Relaxed structures from a DFT study of the etch step (*Ge)2GeF2 + HF(g) → (*Ge)GeF3 + *GeH (HF breaking the Ge-Ge back bond; once the site has reacted with 1 F2) on Ge(100)-(2×1), with one F on each dimer atom

They can include metastable forms, forms that only their symmetry keeps from distorting, and reference structures, such as a clean host or a free molecule. Many lattices were held, and may come from another functional. Learned potentials proposed many of the starting structures, and made any amorphous part.

A slab (11 F, 56 Ge and 17 H atoms), relaxed in r2SCAN+rVV10 with the first 32 atoms held:
84
Lattice="11.3135 0 0 0 11.3135 0 0 0 25" pbc="T T F"
H 3.677 0.849 6.007
H 9.331 0.846 6
H 4.808 1.98 6.007
H 10.467 1.982 6
H 0.846 3.674 6
H 6.505 3.677 6.007
H 1.982 4.811 6
H 7.637 4.808 6.007
H 3.674 6.503 6
H 9.334 6.505 6.007
H 4.811 7.639 6
H 10.465 7.637 6.007
H 0.849 9.334 6.007
H 6.503 9.331 6
H 1.98 10.465 6.007
H 7.639 10.467 6
Ge 2.828 0 6.937
Ge 8.485 0 6.937
Ge 0 2.828 6.937
Ge 5.657 2.828 6.937
Ge 2.828 5.657 6.937
Ge 8.485 5.657 6.937
Ge 0 8.485 6.937
Ge 5.657 8.485 6.937
Ge 1.414 1.414 8.352
Ge 7.071 1.414 8.352
Ge 4.243 4.243 8.352
Ge 9.899 4.243 8.352
Ge 1.414 7.071 8.352
Ge 7.071 7.071 8.352
Ge 4.243 9.899 8.352
Ge 9.899 9.899 8.352
Ge 5.67 11.301 9.746
Ge 11.301 0.014 9.765
Ge 2.814 2.847 9.757
Ge 8.517 2.802 9.757
Ge 5.637 5.682 9.763
Ge 11.306 5.653 9.786
Ge 2.847 8.468 9.768
Ge 8.47 8.488 9.767
Ge 4.229 1.389 11.1
Ge 7.052 4.211 11.087
Ge 1.406 9.889 11.122
Ge 9.916 1.419 11.248
Ge 1.445 4.273 11.224
Ge 9.842 7.051 11.185
Ge 7.08 9.913 11.203
Ge 4.256 7.088 11.255
Ge 5.66 2.793 12.46
Ge 11.306 8.478 12.52
Ge 2.829 11.302 12.51
Ge 8.411 5.561 12.568
Ge 0.054 2.846 12.661
Ge 2.854 5.667 12.704
Ge 5.667 8.55 12.676
Ge 8.493 11.295 12.671
Ge 1.505 1.404 14.031
Ge 6.994 1.409 13.981
Ge 4.321 4.156 13.959
Ge 9.93 4.296 14.019
Ge 1.394 7.137 14.043
Ge 7.193 7.15 14.008
Ge 10.015 9.929 14.047
Ge 4.198 9.967 14.07
H 5.426 4.843 14.767
Ge 9.103 8.028 15.242
Ge 5.135 0.537 15.309
Ge 3.383 2.346 15.268
Ge 8.403 2.903 15.276
Ge 10.83 6.195 15.272
Ge 2.311 9.022 15.297
Ge 0.581 10.852 15.291
F 4.065 6.748 15.527
Ge 5.752 6.986 15.975
F 7.39 4.001 16.183
F 9.271 1.96 16.445
F 5.652 8.675 16.379
F 5.629 0.212 16.938
F 2.92 2.829 16.871
F 11.197 5.739 16.908
F 8.518 8.279 16.866
F 0.161 11.234 16.931
F 2.62 8.683 16.97
F 5.906 6.125 17.436

A slab (11 F, 56 Ge and 17 H atoms), relaxed in r2SCAN+rVV10 with the first 32 atoms held:
84
Lattice="11.3135 0 0 0 11.3135 0 0 0 25" pbc="T T F"
H 3.677 0.849 6.007
H 9.331 0.846 6
H 4.808 1.98 6.007
H 10.467 1.982 6
H 0.846 3.674 6
H 6.505 3.677 6.007
H 1.982 4.811 6
H 7.637 4.808 6.007
H 3.674 6.503 6
H 9.334 6.505 6.007
H 4.811 7.639 6
H 10.465 7.637 6.007
H 0.849 9.334 6.007
H 6.503 9.331 6
H 1.98 10.465 6.007
H 7.639 10.467 6
Ge 2.828 0 6.937
Ge 8.485 0 6.937
Ge 0 2.828 6.937
Ge 5.657 2.828 6.937
Ge 2.828 5.657 6.937
Ge 8.485 5.657 6.937
Ge 0 8.485 6.937
Ge 5.657 8.485 6.937
Ge 1.414 1.414 8.352
Ge 7.071 1.414 8.352
Ge 4.243 4.243 8.352
Ge 9.899 4.243 8.352
Ge 1.414 7.071 8.352
Ge 7.071 7.071 8.352
Ge 4.243 9.899 8.352
Ge 9.899 9.899 8.352
Ge 11.303 0.009 9.766
Ge 2.821 2.848 9.756
Ge 8.51 2.804 9.763
Ge 0.001 5.649 9.764
Ge 5.63 5.682 9.769
Ge 2.85 8.463 9.774
Ge 8.471 8.491 9.757
Ge 5.666 11.31 9.763
Ge 4.252 1.439 11.133
Ge 7.075 4.244 11.1
Ge 9.883 7.068 11.142
Ge 1.415 9.892 11.126
Ge 9.906 1.407 11.246
Ge 1.428 4.258 11.207
Ge 7.06 9.883 11.205
Ge 4.237 7.065 11.274
Ge 2.834 0.012 12.498
Ge 5.685 2.864 12.526
Ge 8.456 5.633 12.528
Ge 0.002 8.472 12.522
Ge 0.047 2.838 12.653
Ge 2.801 5.639 12.714
Ge 5.675 8.495 12.695
Ge 8.482 11.264 12.655
Ge 1.452 1.359 14.033
Ge 6.997 1.38 13.976
Ge 4.259 4.162 14.046
Ge 9.938 4.326 13.981
Ge 7.15 7.048 14.049
Ge 4.178 9.939 14.024
Ge 9.949 9.852 14.039
Ge 1.362 7.118 14.076
Ge 8.408 2.911 15.205
F 4.275 7.149 15.243
Ge 5.136 0.478 15.287
Ge 3.357 2.261 15.266
Ge 5.476 5.829 15.347
Ge 10.791 6.19 15.322
Ge 9.017 7.977 15.3
Ge 2.306 9.011 15.289
Ge 0.519 10.791 15.278
F 7.272 4.035 15.969
F 2.448 5.18 16.245
F 9.209 2.117 16.519
H 2.509 4.422 16.802
F 5.613 0.076 16.91
F 2.917 2.767 16.913
F 8.537 8.419 16.912
F 0.102 11.24 16.905
F 11.055 5.693 16.966
F 2.652 8.721 16.964
F 5.557 5.7 17.056

A slab (11 F, 56 Ge and 17 H atoms), relaxed in r2SCAN+rVV10 with the first 32 atoms held:
84
Lattice="11.3135 0 0 0 11.3135 0 0 0 25" pbc="T T F"
H 3.677 0.849 6.007
H 9.331 0.846 6
H 4.808 1.98 6.007
H 10.467 1.982 6
H 0.846 3.674 6
H 6.505 3.677 6.007
H 1.982 4.811 6
H 7.637 4.808 6.007
H 3.674 6.503 6
H 9.334 6.505 6.007
H 4.811 7.639 6
H 10.465 7.637 6.007
H 0.849 9.334 6.007
H 6.503 9.331 6
H 1.98 10.465 6.007
H 7.639 10.467 6
Ge 2.828 0 6.937
Ge 8.485 0 6.937
Ge 0 2.828 6.937
Ge 5.657 2.828 6.937
Ge 2.828 5.657 6.937
Ge 8.485 5.657 6.937
Ge 0 8.485 6.937
Ge 5.657 8.485 6.937
Ge 1.414 1.414 8.352
Ge 7.071 1.414 8.352
Ge 4.243 4.243 8.352
Ge 9.899 4.243 8.352
Ge 1.414 7.071 8.352
Ge 7.071 7.071 8.352
Ge 4.243 9.899 8.352
Ge 9.899 9.899 8.352
Ge 5.671 -0.001 9.755
Ge 11.29 0.021 9.769
Ge 2.828 2.839 9.764
Ge 8.508 2.803 9.768
Ge 0.009 5.641 9.761
Ge 5.637 5.676 9.766
Ge 2.843 8.467 9.763
Ge 8.477 8.487 9.766
Ge 4.263 1.426 11.141
Ge 7.073 4.241 11.11
Ge 9.887 7.045 11.142
Ge 1.409 9.895 11.11
Ge 1.415 4.235 11.21
Ge 4.24 7.075 11.246
Ge 7.085 9.922 11.199
Ge 9.894 1.414 11.265
Ge 5.69 2.854 12.543
Ge 8.451 5.628 12.542
Ge 11.305 8.479 12.5
Ge 2.83 11.312 12.489
Ge 5.657 8.545 12.637
Ge 0.014 2.85 12.681
Ge 2.799 5.65 12.672
Ge 8.466 11.297 12.705
Ge 1.431 1.336 14.007
Ge 4.226 4.167 14.016
Ge 9.882 4.306 14.047
Ge 1.356 7.117 14.03
Ge 7.119 7.122 13.97
Ge 9.95 9.841 14.04
Ge 4.185 9.944 14.022
Ge 6.991 1.43 14.068
Ge 3.303 2.266 15.238
Ge 5.095 0.508 15.292
F 9.915 1.373 15.264
Ge 5.795 5.553 15.25
Ge 10.792 6.189 15.297
Ge 8.999 7.969 15.285
Ge 2.307 8.996 15.258
Ge 0.52 10.775 15.278
Ge 8.659 2.656 15.356
F 7.166 4.548 15.782
F 5.132 6.223 16.695
F 5.478 0.075 16.93
F 2.85 2.701 16.894
F 11.242 5.734 16.914
F 8.505 8.398 16.896
F 2.767 8.542 16.873
F 0.222 11.119 16.952
F 8.574 2.749 17.066
F 5.336 3.22 17.122
H 4.49 3.122 17.513

A slab (11 F, 56 Ge and 17 H atoms), relaxed in r2SCAN+rVV10 with the first 32 atoms held:
84
Lattice="11.3135 0 0 0 11.3135 0 0 0 25" pbc="T T F"
H 3.677 0.849 6.007
H 9.331 0.846 6
H 4.808 1.98 6.007
H 10.467 1.982 6
H 0.846 3.674 6
H 6.505 3.677 6.007
H 1.982 4.811 6
H 7.637 4.808 6.007
H 3.674 6.503 6
H 9.334 6.505 6.007
H 4.811 7.639 6
H 10.465 7.637 6.007
H 0.849 9.334 6.007
H 6.503 9.331 6
H 1.98 10.465 6.007
H 7.639 10.467 6
Ge 2.828 0 6.937
Ge 8.485 0 6.937
Ge 0 2.828 6.937
Ge 5.657 2.828 6.937
Ge 2.828 5.657 6.937
Ge 8.485 5.657 6.937
Ge 0 8.485 6.937
Ge 5.657 8.485 6.937
Ge 1.414 1.414 8.352
Ge 7.071 1.414 8.352
Ge 4.243 4.243 8.352
Ge 9.899 4.243 8.352
Ge 1.414 7.071 8.352
Ge 7.071 7.071 8.352
Ge 4.243 9.899 8.352
Ge 9.899 9.899 8.352
Ge 5.663 0.001 9.764
Ge 11.302 0.012 9.765
Ge 2.822 2.843 9.757
Ge 8.509 2.803 9.763
Ge 0.003 5.647 9.762
Ge 5.632 5.683 9.768
Ge 2.85 8.464 9.773
Ge 8.465 8.495 9.756
Ge 4.245 1.432 11.143
Ge 7.067 4.237 11.1
Ge 9.874 7.062 11.131
Ge 1.42 9.9 11.123
Ge 9.905 1.407 11.247
Ge 1.429 4.254 11.204
Ge 7.055 9.889 11.205
Ge 4.248 7.077 11.272
Ge 2.834 0.004 12.52
Ge 5.68 2.858 12.531
Ge 8.449 5.63 12.521
Ge 11.302 8.479 12.495
Ge 0.049 2.831 12.653
Ge 2.816 5.639 12.693
Ge 5.672 8.516 12.709
Ge 8.474 11.268 12.656
Ge 1.459 1.367 14.043
Ge 6.989 1.377 13.986
Ge 4.261 4.165 14.05
Ge 9.931 4.316 13.97
Ge 1.372 7.136 14.021
Ge 7.148 7.057 14.038
Ge 9.956 9.859 14.028
Ge 4.192 9.957 14.066
Ge 8.394 2.92 15.207
F 4.164 7.049 15.217
Ge 5.124 0.519 15.32
Ge 3.337 2.293 15.3
Ge 5.481 5.842 15.337
Ge 10.831 6.177 15.279
Ge 9.049 7.958 15.26
Ge 2.304 9.006 15.284
Ge 0.522 10.792 15.276
F 7.258 4.07 15.939
F 6.137 8.887 16.218
F 9.166 2.15 16.551
H 6.885 8.83 16.789
F 2.907 2.768 16.917
F 11.237 5.699 16.9
F 8.545 8.405 16.905
F 0.066 11.213 16.9
F 5.6 0.249 16.969
F 5.608 5.792 17.049
F 2.598 8.657 16.957

A slab (11 F, 56 Ge and 17 H atoms), relaxed in r2SCAN+rVV10 with the first 32 atoms held:
84
Lattice="11.3135 0 0 0 11.3135 0 0 0 25" pbc="T T F"
H 3.677 0.849 6.007
H 9.331 0.846 6
H 4.808 1.98 6.007
H 10.467 1.982 6
H 0.846 3.674 6
H 6.505 3.677 6.007
H 1.982 4.811 6
H 7.637 4.808 6.007
H 3.674 6.503 6
H 9.334 6.505 6.007
H 4.811 7.639 6
H 10.465 7.637 6.007
H 0.849 9.334 6.007
H 6.503 9.331 6
H 1.98 10.465 6.007
H 7.639 10.467 6
Ge 2.828 0 6.937
Ge 8.485 0 6.937
Ge 0 2.828 6.937
Ge 5.657 2.828 6.937
Ge 2.828 5.657 6.937
Ge 8.485 5.657 6.937
Ge 0 8.485 6.937
Ge 5.657 8.485 6.937
Ge 1.414 1.414 8.352
Ge 7.071 1.414 8.352
Ge 4.243 4.243 8.352
Ge 9.899 4.243 8.352
Ge 1.414 7.071 8.352
Ge 7.071 7.071 8.352
Ge 4.243 9.899 8.352
Ge 9.899 9.899 8.352
Ge 0.015 5.642 9.746
Ge 5.661 0.005 9.786
Ge 11.3 0.013 9.766
Ge 2.826 2.843 9.767
Ge 8.51 2.797 9.759
Ge 5.63 5.678 9.764
Ge 2.844 8.465 9.769
Ge 8.465 8.501 9.756
Ge 7.099 4.264 11.09
Ge 9.924 7.085 11.096
Ge 1.423 9.905 11.122
Ge 9.893 1.398 11.249
Ge 4.263 1.471 11.184
Ge 1.4 4.232 11.205
Ge 7.04 9.867 11.227
Ge 4.223 7.055 11.257
Ge 2.833 0.01 12.517
Ge 8.519 5.659 12.46
Ge 0.005 8.486 12.51
Ge 5.746 2.904 12.572
Ge 0.014 2.824 12.674
Ge 2.761 5.644 12.681
Ge 5.643 8.458 12.708
Ge 8.463 11.264 12.663
Ge 1.387 1.304 14.046
Ge 7.008 1.386 14.022
Ge 4.159 4.12 14.022
Ge 9.901 4.328 13.983
Ge 7.157 6.994 13.964
Ge 9.905 9.815 14.033
Ge 4.171 9.921 14.041
Ge 1.343 7.119 14.071
H 6.479 5.882 14.771
Ge 5.117 0.475 15.283
Ge 3.285 2.204 15.254
Ge 8.434 2.889 15.274
Ge 10.771 6.188 15.314
Ge 8.964 7.94 15.277
Ge 2.284 9.009 15.293
Ge 0.458 10.744 15.289
F 4.566 7.245 15.538
Ge 4.33 5.559 15.986
F 9.437 1.958 16.343
F 7.394 3.864 16.28
F 2.648 5.654 16.413
F 5.587 0.093 16.911
F 3.024 2.781 16.879
F 11.092 5.698 16.945
F 8.479 8.403 16.879
F 0.091 11.158 16.933
F 2.628 8.697 16.964
F 5.213 5.394 17.433

A slab (11 F, 56 Ge and 17 H atoms), relaxed in r2SCAN+rVV10 with the first 32 atoms held:
84
Lattice="11.3135 0 0 0 11.3135 0 0 0 25" pbc="T T F"
H 3.677 0.849 6.007
H 9.331 0.846 6
H 4.808 1.98 6.007
H 10.467 1.982 6
H 0.846 3.674 6
H 6.505 3.677 6.007
H 1.982 4.811 6
H 7.637 4.808 6.007
H 3.674 6.503 6
H 9.334 6.505 6.007
H 4.811 7.639 6
H 10.465 7.637 6.007
H 0.849 9.334 6.007
H 6.503 9.331 6
H 1.98 10.465 6.007
H 7.639 10.467 6
Ge 2.828 0 6.937
Ge 8.485 0 6.937
Ge 0 2.828 6.937
Ge 5.657 2.828 6.937
Ge 2.828 5.657 6.937
Ge 8.485 5.657 6.937
Ge 0 8.485 6.937
Ge 5.657 8.485 6.937
Ge 1.414 1.414 8.352
Ge 7.071 1.414 8.352
Ge 4.243 4.243 8.352
Ge 9.899 4.243 8.352
Ge 1.414 7.071 8.352
Ge 7.071 7.071 8.352
Ge 4.243 9.899 8.352
Ge 9.899 9.899 8.352
Ge 5.666 0.012 9.747
Ge 11.289 0.019 9.769
Ge 2.832 2.841 9.766
Ge 8.506 2.801 9.766
Ge 0.012 5.64 9.774
Ge 5.635 5.673 9.767
Ge 2.842 8.461 9.76
Ge 8.479 8.487 9.763
Ge 4.256 1.424 11.148
Ge 7.067 4.231 11.111
Ge 1.403 9.883 11.103
Ge 1.445 4.242 11.229
Ge 9.868 7.033 11.151
Ge 4.255 7.089 11.246
Ge 7.097 9.952 11.17
Ge 9.897 1.42 11.263
Ge 11.3 8.463 12.496
Ge 2.817 11.301 12.482
Ge 5.709 2.83 12.556
Ge 8.424 5.614 12.556
Ge 5.674 8.591 12.594
Ge 0.022 2.851 12.674
Ge 2.822 5.684 12.709
Ge 8.472 11.297 12.707
Ge 7.085 7.147 13.928
Ge 1.38 1.282 13.991
Ge 4.173 4.076 14.009
Ge 9.886 4.3 14.037
Ge 9.929 9.806 14.036
Ge 4.181 9.94 14.004
Ge 6.984 1.4 14.094
Ge 1.338 7.114 14.051
H 5.973 6.465 14.743
Ge 5.065 0.484 15.317
F 9.92 1.348 15.287
Ge 3.218 2.196 15.251
Ge 8.68 2.64 15.343
Ge 10.761 6.189 15.306
Ge 8.946 7.954 15.281
Ge 2.312 8.988 15.251
Ge 0.495 10.729 15.276
F 7.306 4.706 15.657
Ge 5.556 4.619 15.956
F 2.741 2.825 16.804
F 5.609 3.101 16.806
F 11.2 5.745 16.927
F 8.475 8.405 16.89
F 2.797 8.53 16.858
F 0.213 11.09 16.948
F 5.485 11.306 16.926
F 8.572 2.79 17.049
F 5.282 5.825 17.137

A slab (11 F, 56 Ge and 17 H atoms), relaxed in r2SCAN+rVV10 with the first 32 atoms held:
84
Lattice="11.3135 0 0 0 11.3135 0 0 0 25" pbc="T T F"
H 3.677 0.848 6.007
H 9.331 0.846 6
H 4.808 1.98 6.007
H 10.467 1.982 6
H 0.846 3.674 6
H 6.505 3.677 6.007
H 1.982 4.811 6
H 7.637 4.808 6.007
H 3.674 6.503 6
H 9.334 6.505 6.007
H 4.811 7.639 6
H 10.465 7.637 6.007
H 0.848 9.334 6.007
H 6.503 9.331 6
H 1.98 10.465 6.007
H 7.639 10.467 6
Ge 2.828 0 6.937
Ge 8.485 0 6.937
Ge 0 2.828 6.937
Ge 5.657 2.828 6.937
Ge 2.828 5.657 6.937
Ge 8.485 5.657 6.937
Ge 0 8.485 6.937
Ge 5.657 8.485 6.937
Ge 1.414 1.414 8.352
Ge 7.071 1.414 8.352
Ge 4.243 4.243 8.352
Ge 9.899 4.243 8.352
Ge 1.414 7.071 8.352
Ge 7.071 7.071 8.352
Ge 4.243 9.899 8.352
Ge 9.899 9.899 8.352
Ge 5.671 11.299 9.746
Ge 11.302 0.013 9.768
Ge 2.814 2.848 9.756
Ge 8.517 2.803 9.758
Ge 5.636 5.683 9.764
Ge 11.31 5.651 9.788
Ge 2.847 8.468 9.771
Ge 8.472 8.485 9.766
Ge 4.226 1.388 11.099
Ge 7.051 4.213 11.089
Ge 1.407 9.889 11.127
Ge 1.447 4.268 11.23
Ge 9.845 7.05 11.185
Ge 7.082 9.912 11.2
Ge 9.917 1.421 11.25
Ge 4.257 7.087 11.258
Ge 5.655 2.794 12.458
Ge 11.305 8.478 12.523
Ge 2.824 11.309 12.517
Ge 8.409 5.567 12.57
Ge 0.05 2.849 12.67
Ge 2.856 5.665 12.712
Ge 5.666 8.554 12.675
Ge 8.49 11.294 12.67
Ge 1.498 1.407 14.047
Ge 6.983 1.406 13.972
Ge 4.321 4.149 13.969
Ge 9.92 4.304 14.025
Ge 1.392 7.136 14.048
Ge 7.19 7.157 14.013
Ge 10.008 9.926 14.05
Ge 4.192 9.966 14.072
H 5.439 4.822 14.778
Ge 5.134 0.532 15.314
Ge 3.381 2.339 15.288
Ge 8.452 2.835 15.266
Ge 10.83 6.196 15.284
Ge 9.101 8.031 15.256
Ge 2.304 9.025 15.299
Ge 0.57 10.849 15.298
F 4.056 6.729 15.535
Ge 5.744 6.973 15.97
F 9.452 1.773 16.218
F 7.522 3.8 16.376
F 5.641 8.65 16.411
F 5.643 0.206 16.938
F 2.928 2.817 16.895
F 11.211 5.731 16.913
F 8.519 8.296 16.878
F 2.619 8.685 16.97
F 0.184 11.194 16.953
F 5.935 6.072 17.403
